Relaxed structures: Fm-3m Na2S(111) on F-43m InP(111)B

3 cells of Na2S(111) on 4 of InP(111)B, with [11-2] along [10-1]; the film is strained by +5.0% and +5.0% in the plane and −2.8% along its normal. The learned potential PET-MAD placed the film on the substrate, for up to three pairs of terminations. DFT then relaxed up to 6 Å on each side of the interface, with the rest of the substrate held and the rest of the film rigid, and the same atoms of each slab alone.

The interface (28 In, 30 Na, 28 P and 15 S atoms), relaxed in r2SCAN+rVV10:
101
Lattice="8.3241 0 0 -4.162 7.2089 0 0 0 53.76" pbc="T T F"
In 4.173 2.575 7.134
In -2.222 5.916 7.133
In 2.248 5.921 7.133
P 0.015 0.289 7.25
P -1.818 3.456 7.249
P 1.844 3.461 7.246
P 0.013 7.205 7.318
In 0.009 0.018 9.838
In -2.058 3.595 9.838
In 2.071 3.595 9.835
In 0.01 7.208 9.928
P 2.083 1.206 10.726
P 6.259 1.204 10.726
P 0.007 4.796 10.726
P 4.169 4.805 10.707
In 2.081 1.202 13.266
In 6.243 1.202 13.266
In 0 4.806 13.266
In 4.162 4.806 13.266
P 0 2.403 14.116
P 4.162 2.403 14.116
P -2.081 6.007 14.116
P 2.081 6.007 14.116
In 0 2.403 16.665
In 4.162 2.403 16.665
In -2.081 6.007 16.665
In 2.081 6.007 16.665
P 0 0 17.514
P 4.162 0 17.514
P -2.081 3.604 17.514
P 2.081 3.604 17.514
In 0 0 20.063
In 4.162 0 20.063
In -2.081 3.604 20.063
In 2.081 3.604 20.063
P 2.081 1.202 20.912
P 6.243 1.202 20.912
P 0 4.806 20.912
P 4.162 4.806 20.912
In 2.081 1.202 23.461
In 6.243 1.202 23.461
In 0 4.806 23.461
In 4.162 4.806 23.461
P 4.163 2.391 24.246
P -2.084 6.002 24.302
P 2.087 6.002 24.293
P -0.004 2.428 24.383
In 4.143 2.188 26.744
In -2.129 6.047 26.85
In 2.113 6.023 26.838
In -0.019 2.331 26.959
P 2.202 3.584 27.779
P 6.041 3.629 27.841
P 0 7.087 27.857
P 4.154 7.196 27.869
Na 6.335 1.246 29.528
Na 0.074 4.651 29.552
In 4.026 3.767 29.669
Na 1.498 0.771 30.261
S 4.186 1.789 31.283
S 3.825 5.586 31.371
S -0.189 2.733 31.455
Na 6.652 0.635 32.318
Na 2.246 3.416 32.339
Na -2.36 4.115 32.292
Na 3.684 0.664 33.913
Na -0.282 2.938 34.214
Na 3.804 5.465 34.223
S -1.781 5.351 34.928
S 6.522 0.573 35.026
S 2.409 3.022 35.058
Na 0.997 0.583 35.885
Na 5.158 2.986 35.885
Na 0.997 5.389 35.885
Na 6.545 0.582 37.776
Na 2.383 2.985 37.776
Na -1.779 5.388 37.776
S 0.997 0.583 38.648
S 5.16 2.986 38.648
S 0.997 5.389 38.648
Na 3.771 0.583 39.519
Na -0.391 2.986 39.519
Na 3.771 5.389 39.519
Na 0.996 0.582 41.411
Na 5.158 2.985 41.411
Na 0.996 5.388 41.411
S 3.772 0.583 42.282
S -0.39 2.986 42.282
S 3.772 5.389 42.282
Na 6.542 0.581 43.15
Na 2.38 2.984 43.15
Na -1.782 5.386 43.15
Na 3.774 0.584 45.025
Na -0.388 2.987 45.025
Na 3.774 5.39 45.025
S 6.549 0.584 45.929
S 2.387 2.987 45.929
S -1.775 5.39 45.929
Na 0.998 0.583 46.666
Na 5.16 2.986 46.666
Na 0.998 5.389 46.666

The strained slab of Fm-3m Na2S(111) alone (30 Na and 15 S atoms), relaxed in r2SCAN+rVV10:
45
Lattice="8.3241 0 0 -4.162 7.2089 0 0 0 30.24" pbc="T T F"
Na 0.988 0.575 7.109
Na 5.158 2.978 7.113
Na 0.997 5.381 7.115
S 3.768 0.573 7.849
S -0.393 2.977 7.843
S 3.769 5.378 7.845
Na 2.382 2.974 8.747
Na 6.543 0.572 8.76
Na -1.778 5.383 8.751
Na 3.762 0.574 10.629
Na -0.395 2.978 10.62
Na 3.768 5.371 10.623
S 6.543 0.573 11.496
S 2.377 2.978 11.492
S -1.785 5.381 11.493
Na 0.994 0.576 12.35
Na 5.156 2.979 12.35
Na 0.994 5.382 12.35
Na 6.542 0.576 14.241
Na 2.381 2.979 14.241
Na -1.782 5.382 14.241
S 0.994 0.577 15.113
S 5.157 2.98 15.113
S 0.995 5.383 15.113
Na 3.768 0.576 15.984
Na -0.394 2.979 15.984
Na 3.768 5.382 15.984
Na 0.993 0.576 17.875
Na 5.155 2.979 17.875
Na 0.993 5.382 17.875
S 3.769 0.577 18.747
S -0.393 2.98 18.747
S 3.769 5.383 18.747
Na 6.539 0.574 19.615
Na 2.377 2.977 19.615
Na -1.785 5.38 19.615
Na 3.771 0.578 21.49
Na -0.391 2.981 21.49
Na 3.772 5.384 21.49
S 6.546 0.577 22.394
S 2.385 2.98 22.394
S -1.778 5.383 22.394
Na 0.995 0.577 23.131
Na 5.157 2.979 23.131
Na 0.995 5.383 23.131

The interface (28 In, 30 Na, 28 P and 15 S atoms), relaxed in r2SCAN+rVV10:
101
Lattice="8.3241 0 0 -4.162 7.2089 0 0 0 56" pbc="T T F"
P -2.079 6.01 7.083
In -2.077 3.839 8.652
In -3.952 7.098 8.658
In -0.203 7.091 8.659
P 6.247 1.202 9.241
In 2.088 3.614 9.543
P 2.087 1.191 9.832
P -0.014 4.817 9.832
P 4.189 4.822 9.833
In 6.242 1.203 12.021
In 2.081 1.203 12.358
In 0.002 4.806 12.357
In 4.161 4.806 12.359
P 0 2.403 13.118
P 4.162 2.403 13.118
P -2.081 6.007 13.118
P 2.081 6.007 13.118
In 0 2.403 15.666
In 4.162 2.403 15.666
In -2.081 6.007 15.666
In 2.081 6.007 15.666
P 0 0 16.516
P 4.162 0 16.516
P -2.081 3.604 16.516
P 2.081 3.604 16.516
In 0 0 19.065
In 4.162 0 19.065
In -2.081 3.604 19.065
In 2.081 3.604 19.065
P 2.081 1.202 19.914
P 6.243 1.202 19.914
P 0 4.806 19.914
P 4.162 4.806 19.914
In 2.081 1.202 22.463
In 6.243 1.202 22.463
In 0 4.806 22.463
In 4.162 4.806 22.463
P 0 2.403 23.313
P 4.162 2.403 23.313
P -2.081 6.007 23.313
P 2.081 6.007 23.313
In -0.007 2.393 25.864
In 4.155 2.411 25.869
In -2.099 6.023 25.863
In 2.091 6.029 25.863
P -0.001 0.007 26.683
P -2.061 3.627 26.727
P 2.049 3.631 26.721
P -0.004 7.188 26.73
In 0.002 0.009 29.23
In 4.186 0.458 29.239
In 2.46 3.368 29.223
In 5.836 3.419 29.235
P 2.026 1.152 30.297
P 6.335 1.204 30.289
P 4.116 4.898 30.302
Na 5.618 0.086 32.882
Na 1.474 2.434 32.871
Na -2.755 4.855 32.864
S 0.058 4.861 33.545
S 0.061 0.055 33.694
S 4.222 2.458 33.729
Na 2.829 0.065 34.499
Na -1.331 2.455 34.499
Na 2.847 4.86 34.5
Na 0.064 0.06 36.44
Na 0.063 4.866 36.373
Na 4.226 2.463 36.455
S 2.843 0.048 37.286
S -1.314 2.473 37.286
S 2.826 4.869 37.286
Na 5.614 0.061 38.155
Na 1.452 2.463 38.155
Na -2.71 4.867 38.155
Na 2.839 0.06 40.046
Na -1.323 2.463 40.046
Na 2.839 4.866 40.046
S 5.615 0.061 40.918
S 1.453 2.464 40.918
S -2.709 4.867 40.918
Na 0.065 0.061 41.789
Na 4.226 2.463 41.789
Na 0.065 4.867 41.789
Na 5.613 0.06 43.68
Na 1.451 2.463 43.68
Na -2.711 4.866 43.68
S 0.065 0.061 44.552
S 4.227 2.464 44.552
S 0.065 4.867 44.552
Na 2.835 0.058 45.42
Na -1.327 2.461 45.42
Na 2.835 4.864 45.42
Na 0.068 0.062 47.295
Na 4.23 2.465 47.295
Na 0.068 4.868 47.295
S 2.843 0.061 48.199
S -1.319 2.465 48.199
S 2.843 4.867 48.199
Na 5.615 0.061 48.935
Na 1.453 2.464 48.935
Na -2.709 4.867 48.935
